Relaxed crystal structures

Sr8O7 (Fm-3m), relaxed in r2SCAN+rVV10:
{"group": "Fm-3m", "cell": {"a": 10.385}, "sites": [["Sr", "24e", 0.2544, 0, 0], ["Sr", "8c", 0.25, 0.25, 0.25], ["O", "4b", 0.5, 0.5, 0.5], ["O", "24d", 0, 0.25, 0.25]]}

Sr4O3 (Pm-3m), relaxed in r2SCAN+rVV10:
{"group": "Pm-3m", "cell": {"a": 5.213}, "sites": [["Sr", "3d", 0.5, 0, 0], ["Sr", "1b", 0.5, 0.5, 0.5], ["O", "3c", 0, 0.5, 0.5]]}

Sr8O7 (P4/mmm), relaxed in r2SCAN+rVV10:
{"group": "P4/mmm", "cell": {"a": 5.178, "c": 10.38}, "sites": [["Sr", "2f", 0, 0.5, 0], ["Sr", "2g", 0, 0, 0.2591], ["Sr", "2h", 0.5, 0.5, 0.2493], ["Sr", "2e", 0, 0.5, 0.5], ["O", "1c", 0.5, 0.5, 0], ["O", "4i", 0, 0.5, 0.252], ["O", "1b", 0, 0, 0.5], ["O", "1d", 0.5, 0.5, 0.5]]}

Sr8O7 (P4/mmm), relaxed in r2SCAN+rVV10:
{"group": "P4/mmm", "cell": {"a": 7.343, "c": 5.185}, "sites": [["Sr", "4j", 0.2561, 0.2561, 0], ["Sr", "1b", 0, 0, 0.5], ["Sr", "1d", 0.5, 0.5, 0.5], ["Sr", "2e", 0, 0.5, 0.5], ["O", "1c", 0.5, 0.5, 0], ["O", "2f", 0, 0.5, 0], ["O", "4k", 0.2523, 0.2523, 0.5]]}

Sr5O4 (C2/m), relaxed in r2SCAN+rVV10:
{"group": "C2/m", "cell": {"a": 10.438, "b": 10.399, "c": 13.418, "beta": 101.21}, "sites": [["Sr", "4i", 0.2477, 0, 0.9907], ["Sr", "4g", 0, 0.2499, 0], ["Sr", "4i", 0.0461, 0, 0.2123], ["Sr", "4i", 0.5601, 0, 0.2123], ["Sr", "8j", 0.3001, 0.2517, 0.2004], ["Sr", "4i", 0.3511, 0, 0.4077], ["Sr", "4i", 0.8515, 0, 0.4033], ["Sr", "8j", 0.1002, 0.2494, 0.401], ["O", "4e", 0.25, 0.25, 0], ["O", "4i", 0.8012, 0, 0.2041], ["O", "8j", 0.051, 0.2498, 0.2042], ["O", "4i", 0.0998, 0, 0.4037], ["O", "4i", 0.6017, 0, 0.4026], ["O", "8j", 0.3505, 0.2512, 0.402]]}

Sr6O5 (P-1), relaxed in r2SCAN+rVV10:
{"group": "P-1", "cell": {"a": 7.35, "b": 11.629, "c": 13.342, "alpha": 100.04, "beta": 82.08, "gamma": 108.55}, "sites": [["Sr", "2i", 0.1681, 0.8299, 0.9896], ["Sr", "1e", 0.5, 0.5, 0], ["Sr", "2i", 0.3321, 0.1653, -0.0008], ["Sr", "1c", 0, 0.5, 0], ["Sr", "2i", 0.9599, 0.0405, 0.2118], ["Sr", "2i", 0.3033, 0.6957, 0.2109], ["Sr", "2i", 0.6307, 0.3694, 0.2103], ["Sr", "2i", 0.4694, 0.0361, 0.2002], ["Sr", "2i", 0.7946, 0.6961, 0.1991], ["Sr", "2i", 0.1355, 0.368, 0.2013], ["Sr", "2i", 0.0995, 0.9001, 0.407], ["Sr", "2i", 0.4333, 0.5662, 0.4027], ["Sr", "2i", 0.7654, 0.2357, 0.402], ["Sr", "2i", 0.2673, 0.2334, 0.4012], ["Sr", "2i", 0.5989, 0.8996, 0.4006], ["Sr", "2i", 0.9332, 0.5675, 0.4015], ["O", "1d", 0.5, 0, 0], ["O", "2i", 0.8311, 0.6644, -0.0027], ["O", "2i", 0.4668, 0.5328, 0.203], ["O", "2i", 0.7986, 0.2025, 0.2042], ["O", "2i", 0.2998, 0.2026, 0.2036], ["O", "2i", 0.6325, 0.8672, 0.2033], ["O", "2i", 0.9654, 0.5318, 0.2033], ["O", "2i", 0.9323, 0.0681, 0.4024], ["O", "2i", 0.2667, 0.7323, 0.4034], ["O", "2i", 0.5994, 0.401, 0.4026], ["O", "2i", 0.4344, 0.0679, 0.4017], ["O", "2i", 0.7648, 0.7324, 0.4015], ["O", "2i", 0.1002, 0.4003, 0.401]]}

Sr5O4 (R-3m), relaxed in r2SCAN+rVV10:
{"group": "R-3m", "cell": {"a": 3.685, "c": 45.999}, "sites": [["Sr", "3a", 0, 0, 0], ["Sr", "6c", 0, 0, 0.3968], ["Sr", "6c", 0, 0, 0.7941], ["O", "6c", 0, 0, 0.6989], ["O", "6c", 0, 0, 0.0966]]}

Sr5O4 (P4/nmm), relaxed in r2SCAN+rVV10:
{"group": "P4/nmm", "origin": 2, "cell": {"a": 3.671, "c": 26.664}, "sites": [["Sr", "2c", 0.25, 0.25, 0.0613], ["Sr", "2c", 0.25, 0.25, 0.8344], ["Sr", "2c", 0.25, 0.25, 0.2605], ["Sr", "2c", 0.25, 0.25, 0.6436], ["Sr", "2c", 0.25, 0.25, 0.4521], ["O", "2c", 0.25, 0.25, 0.1635], ["O", "2c", 0.25, 0.25, 0.74], ["O", "2c", 0.25, 0.25, 0.3559], ["O", "2c", 0.25, 0.25, 0.548]]}

Sr8O7 (Cmme), relaxed in r2SCAN+rVV10:
{"group": "Cmme", "cell": {"a": 10.346, "b": 10.366, "c": 20.896}, "sites": [["Sr", "4a", 0.25, 0, 0], ["Sr", "4g", 0, 0.25, 0.9938], ["Sr", "8m", 0, 0.9936, 0.1349], ["Sr", "8n", 0.2515, 0.25, 0.1268], ["Sr", "4g", 0, 0.25, 0.2584], ["Sr", "4g", 0, 0.25, 0.7445], ["Sr", "8l", 0.25, 0, 0.2536], ["Sr", "8m", 0, -0.0006, 0.3778], ["Sr", "8n", 0.2507, 0.25, 0.3773], ["Sr", "4b", 0.25, 0, 0.5], ["Sr", "4g", 0, 0.25, 0.4999], ["O", "4e", 0.25, 0.25, 0], ["O", "4g", 0, 0.25, 0.8709], ["O", "8l", 0.25, 0, 0.1289], ["O", "8m", 0, 0.999, 0.2553], ["O", "8n", 0.2511, 0.25, 0.2537], ["O", "4g", 0, 0.25, 0.3782], ["O", "4g", 0, 0.25, 0.6227], ["O", "8l", 0.25, 0, 0.377], ["O", "4d", 0, 0, 0.5], ["O", "4f", 0.25, 0.25, 0.5]]}
